Relaxed structures from a DFT study of these cases:
- the reaction O-H* + MoCl5 → O-MoCl4* + HCl at a full inhibitor layer of bis(dimethylamino)dimethylsilane (bound by SiMe2(NMe2)2 + H* → SiC4H12N* + C2H7N; 0.7 per nm²) on methylated amorphous SiO2 (a model of SiOCH), with 2.8 Si-CH3 and 1.4 OH per nm²
- the reaction O-[C4H12NSi]* + MoCl5 → O-MoCl4* + [C4H12NSi]Cl at a full inhibitor layer of bis(dimethylamino)dimethylsilane (bound by SiMe2(NMe2)2 + H* → SiC4H12N* + C2H7N; 0.7 per nm²) on methylated amorphous SiO2 (a model of SiOCH), with 2.8 Si-CH3 and 1.4 OH per nm²
- MoCl5 adsorbed on a full inhibitor layer of bis(dimethylamino)dimethylsilane (bound by SiMe2(NMe2)2 + H* → SiC4H12N* + C2H7N; 0.7 per nm²) on methylated amorphous SiO2 (a model of SiOCH), with 2.8 Si-CH3 and 1.4 OH per nm²

They can include metastable forms and reference structures, such as a clean host or a free molecule. Learned potentials proposed many of the starting structures, and made any amorphous part.

A slab (C8Cl5H31MoNO56Si30, net moment 1 μB), relaxed in r2SCAN+rVV10 with the first 34 atoms held:
132
Lattice="12.0481 0 0 -0.1842 12.0409 0 0 0 27.5" pbc="T T F"
H 6.495 8.504 6
H 1.397 2.37 6.221
H 5.891 4.253 6.189
H 11.44 11.547 6.235
O 0.269 11.591 6.618
O 0.771 2.226 6.933
O 8.161 3.645 7.092
H 10.633 4.226 7.212
Si 6.606 3.958 7.436
Si 6.571 8.685 7.449
Si 0.771 0.764 7.654
O 7.192 10.182 7.743
H 2.94 4.14 7.884
Si 9.444 3.98 8.027
O 5.941 2.668 8.148
O 7.549 7.546 8.092
O 5.076 8.57 8.086
O 2.237 0.405 8.21
O 6.488 5.182 8.481
O 9.145 0.083 8.704
O 11.695 0.874 8.784
O 9.067 5.368 8.81
O 3.884 10.753 8.875
O 9.703 2.679 8.951
Si 7.654 6.183 8.968
Si 7.948 10.878 9
Si 3.326 0.06 9.347
Si 10.2 1.178 9.301
Si 4.285 9.267 9.312
O 8.806 9.659 9.647
O 2.968 8.441 9.835
O 6.863 11.426 10.101
O 5.329 9.28 10.562
O 2.308 11.819 10.685
Si 3.022 4.3 9.328
O 3.033 5.895 9.459
O 4.473 1.162 9.663
Si 5.368 2.512 9.669
O 4.385 3.741 9.993
O 1.803 3.604 10.143
O 7.309 6.463 10.517
Si 2.856 7.02 10.574
O 6.541 2.623 10.805
O 10.335 1.096 10.904
Si 9.2 9.483 11.214
O 1.409 6.767 11.269
O 11.733 3.275 11.546
O 10.672 10.045 11.491
O 4.135 7.035 11.585
Si 1.306 3.32 11.659
O 9.023 7.969 11.717
Si 7.093 11.471 11.715
Si 10.472 2.345 11.924
O 9.041 3.16 11.87
Si 4.971 8.402 11.921
Si 7.58 2.412 12.034
Si 7.677 7.093 11.954
Si 2.006 0.29 12.131
O 7.945 0.848 12.058
O 8.17 10.349 12.099
O 1.961 1.925 12.203
O 0.324 11.817 12.362
O 6.412 7.969 12.514
O 1.72 4.568 12.641
Si 1.181 6.115 12.745
O 5.865 11.284 12.747
Si 11.419 10.605 12.807
O 3.984 9.256 12.87
O 8.004 5.97 13.04
O 0.213 9.336 13.335
O 2.754 11.63 13.254
O 10.769 1.828 13.415
O 11.733 6.088 13.368
O 7.06 2.758 13.53
H 9.208 3.906 13.708
O 1.948 7.199 13.698
O 10.394 11.258 13.905
Si 3.354 10.284 13.955
Si 1.137 8.468 14.352
Si 5.963 11.257 14.413
Si 10.308 0.723 14.501
O 9.166 4.271 14.602
Si 8.523 5.778 14.577
H 7.03 9.118 14.725
H 8.266 10.373 14.74
O 8.766 1.032 14.838
O 6.216 0.739 14.94
H 2.933 1.708 14.95
Si 7.364 1.885 14.912
H 1.198 2.146 14.931
Si 11.326 6.437 14.947
O 9.747 6.806 14.931
O 2.241 9.526 14.865
O 4.521 10.738 14.948
C 7.257 10.131 15.062
O 0.115 7.788 15.405
H 6.293 5.472 15.512
C 2.054 1.924 15.566
Cl 3.586 5.126 15.647
H 6.87 7.116 15.741
O 11.195 0.934 15.821
H 11.298 4.129 15.77
C 7.169 6.067 15.766
H 0.815 4.905 16.07
C 11.782 5.057 16.072
H 2.3 2.83 16.158
H 7.213 10.139 16.154
H 11.587 10.145 16.34
N 1.78 0.825 16.447
C 7.206 2.796 16.493
H 6.28 3.373 16.531
H 3.77 0.202 16.602
H 8.044 3.456 16.696
H 7.46 5.839 16.792
Si 0.153 0.433 17.005
Cl 4.414 7.999 17.026
H 11.493 5.287 17.1
C 2.92 0.44 17.246
H 7.152 2.045 17.285
C 11.865 10.647 17.268
H 0.736 10.181 17.627
Mo 3.516 5.964 17.729
H 3.219 1.278 17.897
H 2.51 11.612 17.864
H 11.08 10.437 17.998
H 11.933 2.496 18.312
C 11.849 1.429 18.526
Cl 2.6 3.928 18.494
Cl 1.715 7.055 18.517
H 10.84 1.222 18.89
Cl 5.28 5.629 19.083
H 0.507 1.194 19.326

A slab (C8Cl5H31MoNO56Si30, net moment 1 μB), relaxed in r2SCAN+rVV10 with the first 34 atoms held:
132
Lattice="12.0481 0 0 -0.1842 12.0409 0 0 0 27.5" pbc="T T F"
H 6.495 8.504 6
H 1.397 2.37 6.221
H 5.891 4.253 6.189
H 11.44 11.547 6.235
O 0.269 11.591 6.618
O 0.771 2.226 6.933
O 8.161 3.645 7.092
H 10.633 4.226 7.212
Si 6.606 3.958 7.436
Si 6.571 8.685 7.449
Si 0.771 0.764 7.654
O 7.192 10.182 7.743
H 2.94 4.14 7.884
Si 9.444 3.98 8.027
O 5.941 2.668 8.148
O 7.549 7.546 8.092
O 5.076 8.57 8.086
O 2.237 0.405 8.21
O 6.488 5.182 8.481
O 9.145 0.083 8.704
O 11.695 0.874 8.784
O 9.067 5.368 8.81
O 3.884 10.753 8.875
O 9.703 2.679 8.951
Si 7.654 6.183 8.968
Si 7.948 10.878 9
Si 3.326 0.06 9.347
Si 10.2 1.178 9.301
Si 4.285 9.267 9.312
O 8.806 9.659 9.647
O 2.968 8.441 9.835
O 6.863 11.426 10.101
O 5.329 9.28 10.562
O 2.308 11.819 10.685
Si 3.023 4.301 9.329
O 3.034 5.896 9.461
O 4.474 1.162 9.663
Si 5.37 2.512 9.67
O 4.386 3.741 9.993
O 1.804 3.607 10.146
O 7.307 6.464 10.516
Si 2.856 7.021 10.576
O 6.541 2.622 10.809
O 10.335 1.094 10.903
Si 9.199 9.481 11.213
O 1.411 6.768 11.275
O 11.734 3.273 11.548
O 10.673 10.041 11.479
O 4.134 7.037 11.588
Si 1.307 3.322 11.662
O 9.022 7.967 11.717
Si 7.095 11.47 11.715
Si 10.474 2.34 11.926
O 9.045 3.158 11.872
Si 4.97 8.404 11.922
Si 7.583 2.41 12.037
Si 7.675 7.092 11.954
Si 2.005 0.293 12.13
O 7.948 0.847 12.057
O 8.171 10.348 12.098
O 1.964 1.928 12.206
O 0.32 11.823 12.351
O 6.412 7.97 12.515
O 1.717 4.568 12.647
O 5.867 11.286 12.749
Si 1.181 6.117 12.751
Si 11.426 10.601 12.792
O 3.984 9.261 12.871
O 7.999 5.966 13.038
O 0.238 9.337 13.3
O 2.75 11.635 13.256
O 10.773 1.818 13.414
O 11.732 6.096 13.373
O 7.071 2.754 13.536
H 9.222 3.909 13.702
O 1.95 7.197 13.707
O 10.397 11.242 13.891
Si 3.354 10.291 13.955
Si 1.139 8.476 14.341
Si 5.965 11.256 14.415
Si 10.318 0.704 14.494
O 9.185 4.277 14.595
Si 8.526 5.777 14.572
H 7.022 9.111 14.721
H 8.263 10.361 14.738
O 8.777 1.017 14.838
O 6.226 0.736 14.946
H 2.907 1.771 14.945
Si 7.38 1.876 14.915
Si 11.32 6.461 14.946
O 9.739 6.819 14.923
O 2.242 9.531 14.864
O 4.52 10.746 14.949
H 1.183 2.243 14.977
C 7.253 10.122 15.06
O 0.101 7.822 15.393
H 6.311 5.433 15.526
C 2.053 2.004 15.589
Cl 3.607 5.175 15.653
H 6.851 7.091 15.734
O 11.213 0.897 15.808
H 11.302 4.165 15.799
C 7.174 6.05 15.767
H 0.815 4.953 16.094
C 11.782 5.099 16.091
H 2.335 2.905 16.174
H 7.21 10.126 16.153
N 1.782 0.91 16.476
C 7.235 2.785 16.5
H 3.772 0.28 16.587
H 6.304 3.35 16.554
H 8.069 3.453 16.693
H 7.478 5.839 16.794
H 0.354 10.157 16.782
Cl 4.466 8.047 17.018
Si 0.155 0.551 17.054
H 11.488 5.343 17.115
C 2.93 0.498 17.249
H 7.201 2.03 17.29
C -0.113 10.804 17.524
H 10.89 10.5 17.621
Mo 3.548 6.025 17.732
H 2.523 11.649 17.837
H 3.24 1.314 17.923
H 11.816 2.728 18.137
C 11.784 1.685 18.457
Cl 2.625 3.992 18.503
Cl 1.746 7.128 18.501
H 0.372 10.614 18.484
H 10.78 1.468 18.831
Cl 5.302 5.693 19.099
H 0.438 1.571 19.285

A slab (C8Cl5H31MoNO56Si30, net moment 1 μB), relaxed in r2SCAN+rVV10 with the first 34 atoms held:
132
Lattice="12.0481 0 0 -0.1842 12.0409 0 0 0 27.5" pbc="T T F"
H 6.495 8.504 6
H 1.397 2.37 6.221
H 5.891 4.253 6.189
H 11.44 11.547 6.235
O 0.269 11.591 6.618
O 0.771 2.226 6.933
O 8.161 3.645 7.092
H 10.633 4.226 7.212
Si 6.606 3.958 7.436
Si 6.571 8.685 7.449
Si 0.771 0.764 7.654
O 7.192 10.182 7.743
H 2.94 4.14 7.884
Si 9.444 3.98 8.027
O 5.941 2.668 8.148
O 7.549 7.546 8.092
O 5.076 8.57 8.086
O 2.237 0.405 8.21
O 6.488 5.182 8.481
O 9.145 0.083 8.704
O 11.695 0.874 8.784
O 9.067 5.368 8.81
O 3.884 10.753 8.875
O 9.703 2.679 8.951
Si 7.654 6.183 8.968
Si 7.948 10.878 9
Si 3.326 0.06 9.347
Si 10.2 1.178 9.301
Si 4.285 9.267 9.312
O 8.806 9.659 9.647
O 2.968 8.441 9.835
O 6.863 11.426 10.101
O 5.329 9.28 10.562
O 2.308 11.819 10.685
Si 3.022 4.3 9.329
O 3.032 5.895 9.46
O 4.474 1.162 9.663
Si 5.369 2.512 9.67
O 4.386 3.742 9.992
O 1.804 3.604 10.146
O 7.309 6.463 10.517
Si 2.855 7.021 10.576
O 6.54 2.623 10.807
O 10.336 1.094 10.903
Si 9.2 9.482 11.214
O 1.411 6.769 11.275
O 11.734 3.273 11.548
O 10.674 10.043 11.483
O 4.136 7.035 11.585
Si 1.307 3.32 11.662
O 9.023 7.968 11.717
Si 7.095 11.47 11.715
Si 10.473 2.342 11.925
O 9.043 3.159 11.869
Si 4.971 8.402 11.921
Si 7.582 2.411 12.035
Si 7.677 7.092 11.954
Si 2.006 0.292 12.131
O 7.946 0.848 12.057
O 8.171 10.349 12.098
O 1.963 1.927 12.207
O 0.323 11.819 12.357
O 6.413 7.969 12.515
O 1.719 4.567 12.645
O 5.867 11.283 12.748
Si 1.183 6.115 12.751
Si 11.424 10.601 12.799
O 3.984 9.256 12.871
O 8.004 5.968 13.039
O 0.229 9.333 13.312
O 2.755 11.633 13.254
O 10.769 1.821 13.414
O 11.735 6.093 13.375
O 7.067 2.756 13.533
H 9.217 3.907 13.707
O 1.952 7.196 13.706
O 10.397 11.247 13.897
Si 3.355 10.287 13.953
Si 1.141 8.472 14.345
Si 5.965 11.256 14.414
Si 10.312 0.71 14.496
O 9.179 4.275 14.6
Si 8.526 5.778 14.575
H 7.027 9.114 14.722
H 8.266 10.366 14.742
O 8.77 1.02 14.836
O 6.22 0.737 14.942
Si 7.372 1.879 14.913
Si 11.324 6.454 14.949
O 9.744 6.814 14.928
O 2.24 9.532 14.863
O 4.522 10.739 14.948
H 2.927 1.699 15.008
H 1.211 2.203 15.019
C 7.255 10.125 15.062
O 0.108 7.812 15.4
H 6.302 5.454 15.518
C 2.066 1.936 15.64
Cl 3.598 5.114 15.656
H 6.863 7.104 15.739
O 11.199 0.914 15.813
H 11.289 4.158 15.803
C 7.173 6.058 15.766
H 0.815 4.928 16.08
C 11.783 5.086 16.089
H 2.353 2.823 16.245
H 7.21 10.13 16.154
N 1.759 0.833 16.504
C 7.223 2.789 16.496
H 6.296 3.361 16.542
H 3.736 0.164 16.626
H 8.061 3.451 16.694
H 0.099 10.113 16.694
H 7.47 5.837 16.792
Cl 4.432 8.009 16.996
Si 0.118 0.517 17.065
H 11.503 5.333 17.116
C 2.889 0.379 17.283
H 7.177 2.035 17.287
C 11.822 10.769 17.502
Mo 3.546 5.977 17.731
H 10.772 10.542 17.709
H 2.458 11.518 17.841
H 3.203 1.169 17.984
H 11.862 2.69 18.182
H 0.344 10.507 18.395
C 11.769 1.644 18.48
Cl 2.643 3.941 18.517
Cl 1.743 7.068 18.517
H 10.746 1.471 18.823
Cl 5.314 5.669 19.086
H 0.395 1.479 19.323

A slab (C8H31NO56Si30), relaxed in r2SCAN+rVV10 with the first 34 atoms held:
126
Lattice="12.0481 0 0 -0.1842 12.0409 0 0 0 27.5" pbc="T T F"
H 6.495 8.504 6
H 1.397 2.37 6.221
H 5.891 4.253 6.189
H 11.44 11.547 6.235
O 0.269 11.591 6.618
O 0.771 2.226 6.933
O 8.161 3.645 7.092
H 10.633 4.226 7.212
Si 6.606 3.958 7.436
Si 6.571 8.685 7.449
Si 0.771 0.764 7.654
O 7.192 10.182 7.743
H 2.94 4.14 7.884
Si 9.444 3.98 8.027
O 5.941 2.668 8.148
O 7.549 7.546 8.092
O 5.076 8.57 8.086
O 2.237 0.405 8.21
O 6.488 5.182 8.481
O 9.145 0.083 8.704
O 11.695 0.874 8.784
O 9.067 5.368 8.81
O 3.884 10.753 8.875
O 9.703 2.679 8.951
Si 7.654 6.183 8.968
Si 7.948 10.878 9
Si 3.326 0.06 9.347
Si 10.2 1.178 9.301
Si 4.285 9.267 9.312
O 8.806 9.659 9.647
O 2.968 8.441 9.835
O 6.863 11.426 10.101
O 5.329 9.28 10.562
O 2.308 11.819 10.685
Si 3.014 4.301 9.33
O 3.011 5.896 9.465
O 4.473 1.164 9.662
Si 5.365 2.516 9.669
O 4.381 3.746 9.989
O 1.798 3.606 10.15
O 7.306 6.467 10.516
Si 2.85 7.023 10.581
O 6.536 2.632 10.807
O 10.324 1.088 10.904
Si 9.206 9.485 11.213
O 1.41 6.788 11.294
O 11.727 3.26 11.544
O 10.682 10.036 11.486
O 4.137 7.03 11.581
Si 1.299 3.316 11.665
O 9.019 7.971 11.72
Si 7.094 11.467 11.713
Si 10.466 2.333 11.93
O 9.039 3.156 11.876
Si 4.966 8.402 11.918
Si 7.575 2.414 12.036
Si 7.673 7.096 11.951
Si 2.013 0.295 12.136
O 7.93 0.849 12.056
O 8.181 10.356 12.097
O 1.973 1.93 12.204
O 0.323 11.836 12.345
O 6.407 7.97 12.517
O 1.686 4.57 12.65
O 5.866 11.259 12.741
Si 1.159 6.118 12.758
Si 11.437 10.611 12.794
O 3.965 9.246 12.861
O 7.996 5.965 13.033
O 0.277 9.354 13.286
O 2.758 11.622 13.255
O 10.762 1.818 13.419
O 11.699 6.123 13.364
O 7.059 2.754 13.536
H 9.213 3.891 13.75
O 1.931 7.168 13.746
O 10.41 11.242 13.898
Si 3.353 10.279 13.957
Si 1.137 8.479 14.346
Si 5.972 11.234 14.404
Si 10.316 0.704 14.507
O 9.157 4.282 14.632
Si 8.493 5.777 14.574
H 7.085 9.112 14.7
H 8.292 10.389 14.724
O 8.759 0.999 14.81
O 6.21 0.718 14.927
Si 7.366 1.855 14.901
H 2.867 2.017 14.926
Si 11.292 6.489 14.938
O 9.702 6.817 14.948
O 2.265 9.499 14.883
O 4.546 10.684 14.943
H 1.144 2.403 15.015
C 7.289 10.127 15.046
H 6.219 5.481 15.424
O 0.059 7.858 15.382
C 2.017 2.123 15.607
C 7.093 6.058 15.728
H 6.82 7.115 15.71
O 11.158 0.919 15.841
H 11.383 4.187 15.802
H 0.851 5.066 16.09
C 11.809 5.149 16.085
H 7.253 10.13 16.138
N 1.781 0.871 16.309
H 2.245 2.955 16.295
H 3.825 0.417 16.434
C 7.219 2.757 16.491
H 6.303 3.346 16.529
H 8.069 3.4 16.699
H 7.344 5.799 16.756
H 0.105 10.169 16.773
Si 0.226 0.599 17.006
C 2.95 0.477 17.084
H 11.493 5.383 17.105
H 7.151 1.998 17.275
H 2.619 11.533 17.528
C -0.126 10.88 17.567
H 3.183 1.193 17.889
H 10.89 10.702 17.882
H 11.95 2.811 18.056
C 11.895 1.775 18.399
H 0.517 10.655 18.42
H 10.894 1.613 18.805
H 0.561 1.658 19.217

A slab (C8H31NO56Si30), relaxed in r2SCAN+rVV10 with the first 34 atoms held:
126
Lattice="12.0481 0 0 -0.1842 12.0409 0 0 0 27.5" pbc="T T F"
H 6.495 8.504 6
H 1.397 2.37 6.221
H 5.891 4.253 6.189
H 11.44 11.547 6.235
O 0.269 11.591 6.618
O 0.771 2.226 6.933
O 8.161 3.645 7.092
H 10.633 4.226 7.212
Si 6.606 3.958 7.436
Si 6.571 8.685 7.449
Si 0.771 0.764 7.654
O 7.192 10.182 7.743
H 2.94 4.14 7.884
Si 9.444 3.98 8.027
O 5.941 2.668 8.148
O 7.549 7.546 8.092
O 5.076 8.57 8.086
O 2.237 0.405 8.21
O 6.488 5.182 8.481
O 9.145 0.083 8.704
O 11.695 0.874 8.784
O 9.067 5.368 8.81
O 3.884 10.753 8.875
O 9.703 2.679 8.951
Si 7.654 6.183 8.968
Si 7.948 10.878 9
Si 3.326 0.06 9.347
Si 10.2 1.178 9.301
Si 4.285 9.267 9.312
O 8.806 9.659 9.647
O 2.968 8.441 9.835
O 6.863 11.426 10.101
O 5.329 9.28 10.562
O 2.308 11.819 10.685
Si 3.013 4.301 9.326
O 3.021 5.896 9.455
O 4.468 1.163 9.657
Si 5.36 2.514 9.665
O 4.376 3.744 9.988
O 1.793 3.614 10.146
O 7.31 6.46 10.518
Si 2.856 7.021 10.57
O 6.518 2.618 10.804
O 10.33 1.103 10.905
Si 9.191 9.484 11.219
O 1.408 6.79 11.27
O 11.712 3.289 11.526
O 10.664 10.041 11.506
O 4.136 7.028 11.577
Si 1.28 3.321 11.655
O 9.013 7.97 11.733
Si 7.091 11.483 11.712
O 9.008 3.174 11.778
Si 10.43 2.381 11.907
Si 4.974 8.395 11.917
Si 7.574 2.436 12.023
Si 7.682 7.07 11.957
Si 2.001 0.297 12.13
O 7.923 0.861 12.079
O 8.163 10.356 12.099
O 1.951 1.933 12.2
O 0.313 11.836 12.349
O 6.409 7.939 12.522
O 1.672 4.576 12.646
Si 1.153 6.126 12.73
O 5.851 11.269 12.728
Si 11.41 10.632 12.809
O 3.98 9.241 12.87
O 8.029 5.925 13.025
O 2.744 11.615 13.248
O 11.684 6.148 13.319
O 0.231 9.374 13.337
O 10.735 1.864 13.396
O 7.038 2.786 13.514
O 1.915 7.179 13.725
O 10.383 11.287 13.903
Si 3.352 10.28 13.952
Si 1.126 8.482 14.348
Si 5.961 11.26 14.389
Si 10.302 0.761 14.49
Si 8.476 5.741 14.575
H 7.109 9.149 14.643
O 9.073 4.215 14.691
H 8.284 10.45 14.757
O 6.21 0.744 14.901
O 8.759 1.069 14.858
Si 7.348 1.904 14.88
Si 11.304 6.473 14.898
O 2.265 9.492 14.879
O 4.535 10.711 14.939
H 3.008 1.836 15.012
H 1.3 2.283 14.973
O 9.709 6.748 14.968
C 7.276 10.154 15.034
H 9.744 4.058 15.358
H 6.178 5.487 15.359
O 0.064 7.824 15.39
H 11.708 4.091 15.515
C 2.12 1.995 15.633
H 6.743 7.145 15.551
C 7.032 6.097 15.656
O 11.191 1.005 15.797
C 11.862 5.072 15.973
H 0.889 5.164 16.145
H 7.201 10.116 16.124
H 2.335 2.841 16.309
N 1.792 0.775 16.353
C 7.093 2.782 16.478
H 6.155 3.338 16.461
H 3.801 0.221 16.601
H 7.242 5.913 16.71
H -0.069 10.159 16.652
H 7.891 3.458 16.772
Si 0.198 0.574 16.98
H 11.379 5.09 16.954
C 2.898 0.351 17.201
H 6.994 2.008 17.243
C 11.773 10.85 17.472
H 2.49 11.432 17.671
H 10.724 10.721 17.758
H 3.123 1.084 17.995
H 0.057 2.764 18.117
H 0.335 10.549 18.327
C 11.891 1.73 18.399
H 10.844 1.677 18.706
H 0.458 1.492 19.27

A slab (C8Cl5H31MoNO56Si30, net moment 1 μB), relaxed in r2SCAN+rVV10 with the first 34 atoms held:
132
Lattice="12.0481 0 0 -0.1842 12.0409 0 0 0 27.5" pbc="T T F"
H 6.495 8.504 6
H 1.397 2.37 6.221
H 5.891 4.253 6.189
H 11.44 11.547 6.235
O 0.269 11.591 6.618
O 0.771 2.226 6.933
O 8.161 3.645 7.092
H 10.633 4.226 7.212
Si 6.606 3.958 7.436
Si 6.571 8.685 7.449
Si 0.771 0.764 7.654
O 7.192 10.182 7.743
H 2.94 4.14 7.884
Si 9.444 3.98 8.027
O 5.941 2.668 8.148
O 7.549 7.546 8.092
O 5.076 8.57 8.086
O 2.237 0.405 8.21
O 6.488 5.182 8.481
O 9.145 0.083 8.704
O 11.695 0.874 8.784
O 9.067 5.368 8.81
O 3.884 10.753 8.875
O 9.703 2.679 8.951
Si 7.654 6.183 8.968
Si 7.948 10.878 9
Si 3.326 0.06 9.347
Si 10.2 1.178 9.301
Si 4.285 9.267 9.312
O 8.806 9.659 9.647
O 2.968 8.441 9.835
O 6.863 11.426 10.101
O 5.329 9.28 10.562
O 2.308 11.819 10.685
Si 3.024 4.312 9.321
O 3.087 5.909 9.407
O 4.47 1.159 9.654
Si 5.355 2.51 9.657
O 4.372 3.734 9.992
O 1.793 3.676 10.16
Si 2.873 7.009 10.538
O 7.353 6.393 10.552
O 6.527 2.613 10.771
O 10.31 1.093 10.91
O 1.402 6.761 11.17
Si 9.2 9.48 11.22
O 11.703 3.268 11.492
O 10.663 10.059 11.526
O 4.137 7.015 11.568
O 9.003 3.188 11.732
Si 1.265 3.349 11.657
O 9.008 7.963 11.733
Si 7.093 11.475 11.71
Si 10.416 2.386 11.896
Si 4.963 8.392 11.903
Si 7.573 2.451 11.992
Si 7.685 7.051 11.986
Si 1.996 0.314 12.129
O 7.881 0.868 12.111
O 8.184 10.367 12.091
O 1.959 1.959 12.184
O 0.296 11.888 12.368
O 6.41 7.955 12.483
O 1.569 4.62 12.66
Si 1.08 6.191 12.651
O 5.857 11.181 12.704
O 3.95 9.228 12.84
Si 11.348 10.717 12.84
O 11.586 6.332 13.149
O 7.972 6.012 13.214
O 2.743 11.623 13.247
O 10.665 1.955 13.423
O 0.149 9.481 13.444
O 7.049 2.887 13.458
O 1.861 7.253 13.615
Si 3.354 10.272 13.933
O 10.278 11.414 13.869
Si 1.099 8.519 14.339
H 7.798 9.553 14.41
Si 5.979 11.228 14.362
Si 10.198 0.867 14.527
O 6.149 0.745 14.744
Si 11.158 6.619 14.727
Si 7.188 1.979 14.832
Si 8.209 6.442 14.79
O 9.643 7.215 14.755
H 6.195 7.904 14.825
O 8.677 1.279 14.929
H 2.817 1.89 14.886
H 1.081 2.259 14.931
O 2.269 9.496 14.867
O 4.565 10.65 14.913
C 7.373 10.278 15.1
H 10.902 4.193 15.196
H 5.922 6.236 15.298
H 0.498 4.793 15.392
C 6.602 7.09 15.413
O 0.086 7.78 15.367
H 8.175 10.934 15.425
C 1.947 2.007 15.541
C 11.492 5.023 15.586
O 11.108 1.02 15.836
H 5.385 2.992 15.909
O 8.563 5.26 15.953
H 7.01 9.759 15.987
H 11.463 10.173 16.124
H 2.157 2.855 16.214
C 6.443 2.958 16.193
N 1.714 0.781 16.276
H 6.793 3.973 16.302
H 3.744 0.26 16.386
H 6.626 7.367 16.463
H 11.399 5.051 16.672
Si 0.133 0.405 16.917
C 2.877 0.367 17.042
C 11.741 10.62 17.078
H 6.505 2.449 17.152
H 0.573 10.092 17.45
H 2.515 11.446 17.525
H 3.139 1.103 17.819
Cl 9.264 2.985 17.804
Mo 8.947 5.301 17.765
Cl 8.902 7.629 17.834
H 10.922 10.424 17.774
H 8.188 1.041 18.215
Cl 7.552 11.872 18.305
H 0.069 2.332 18.475
C 11.997 1.25 18.56
H 11.018 1.053 19.001
Cl 7.071 5.17 18.971
Cl 10.777 5.438 19.118
H 0.709 0.874 19.251

A slab (C8Cl4H30MoNO56Si30, net moment 1 μB), relaxed in r2SCAN+rVV10 with the first 34 atoms held:
130
Lattice="12.0481 0 0 -0.1842 12.0409 0 0 0 27.5" pbc="T T F"
H 6.495 8.504 6
H 1.397 2.37 6.221
H 5.891 4.253 6.189
H 11.44 11.547 6.235
O 0.269 11.591 6.618
O 0.771 2.226 6.933
O 8.161 3.645 7.092
H 10.633 4.226 7.212
Si 6.606 3.958 7.436
Si 6.571 8.685 7.449
Si 0.771 0.764 7.654
O 7.192 10.182 7.743
H 2.94 4.14 7.884
Si 9.444 3.98 8.027
O 5.941 2.668 8.148
O 7.549 7.546 8.092
O 5.076 8.57 8.086
O 2.237 0.405 8.21
O 6.488 5.182 8.481
O 9.145 0.083 8.704
O 11.695 0.874 8.784
O 9.067 5.368 8.81
O 3.884 10.753 8.875
O 9.703 2.679 8.951
Si 7.654 6.183 8.968
Si 7.948 10.878 9
Si 3.326 0.06 9.347
Si 10.2 1.178 9.301
Si 4.285 9.267 9.312
O 8.806 9.659 9.647
O 2.968 8.441 9.835
O 6.863 11.426 10.101
O 5.329 9.28 10.562
O 2.308 11.819 10.685
Si 3.024 4.314 9.321
O 3.086 5.911 9.408
O 4.469 1.159 9.653
Si 5.352 2.51 9.653
O 4.371 3.734 9.993
O 1.793 3.679 10.159
Si 2.871 7.01 10.54
O 7.351 6.395 10.552
O 6.531 2.611 10.758
O 10.312 1.099 10.911
O 1.402 6.76 11.174
Si 9.197 9.48 11.222
O 11.705 3.276 11.491
O 10.657 10.063 11.534
O 4.136 7.016 11.568
O 9.002 3.193 11.73
Si 1.267 3.352 11.656
O 9.004 7.963 11.736
Si 7.095 11.477 11.709
Si 10.418 2.395 11.893
Si 4.962 8.392 11.904
Si 7.572 2.454 11.981
Si 7.681 7.05 11.989
Si 1.997 0.315 12.129
O 7.884 0.872 12.106
O 8.179 10.365 12.095
O 1.961 1.961 12.179
O 0.297 11.89 12.367
O 6.406 7.953 12.489
O 1.578 4.62 12.661
Si 1.086 6.19 12.657
O 5.859 11.188 12.704
O 3.948 9.233 12.836
Si 11.345 10.726 12.845
O 7.966 6.006 13.212
O 11.594 6.318 13.164
O 2.749 11.628 13.245
O 10.665 1.97 13.422
O 7.029 2.893 13.438
O 0.142 9.488 13.451
O 1.862 7.26 13.617
Si 3.355 10.276 13.93
O 10.279 11.431 13.873
Si 1.098 8.527 14.34
Si 5.975 11.236 14.361
Si 10.184 0.886 14.524
H 7.763 9.525 14.483
O 6.136 0.751 14.748
Si 11.17 6.617 14.74
Si 7.165 1.997 14.816
H 2.736 2.058 14.827
Si 8.225 6.414 14.789
O 9.65 7.197 14.752
O 8.656 1.299 14.908
H 0.994 2.375 14.92
H 6.238 7.901 14.861
O 2.268 9.502 14.865
O 4.569 10.643 14.911
C 7.369 10.309 15.127
H 10.931 4.195 15.258
H 5.944 6.253 15.389
O 0.088 7.789 15.372
H 8.196 10.967 15.377
C 1.877 2.111 15.504
H 0.521 4.813 15.451
C 6.649 7.091 15.453
C 11.512 5.041 15.628
O 11.063 1.04 15.85
H 5.337 3.008 15.841
O 8.582 5.2 15.92
H 7.014 9.858 16.055
H 3.747 0.449 16.228
N 1.689 0.834 16.166
H 2.074 2.927 16.221
C 6.387 2.982 16.155
H 11.496 10.206 16.17
H 6.725 4.001 16.267
H 6.724 7.394 16.495
H 11.416 5.108 16.713
C 2.881 0.432 16.893
Si 0.149 0.467 16.893
H 6.432 2.48 17.12
C 11.789 10.681 17.107
H 2.593 11.458 17.279
H 0.638 10.177 17.47
H 3.099 1.106 17.738
Mo 8.975 5.171 17.732
Cl 9.117 2.87 17.803
Cl 9.081 7.509 17.829
H 10.992 10.482 17.828
H 0.073 2.445 18.38
C 0.002 1.363 18.513
Cl 7.069 5.188 18.901
H 11.103 1.152 19.013
H 0.81 1.05 19.181
Cl 10.767 5.202 19.154
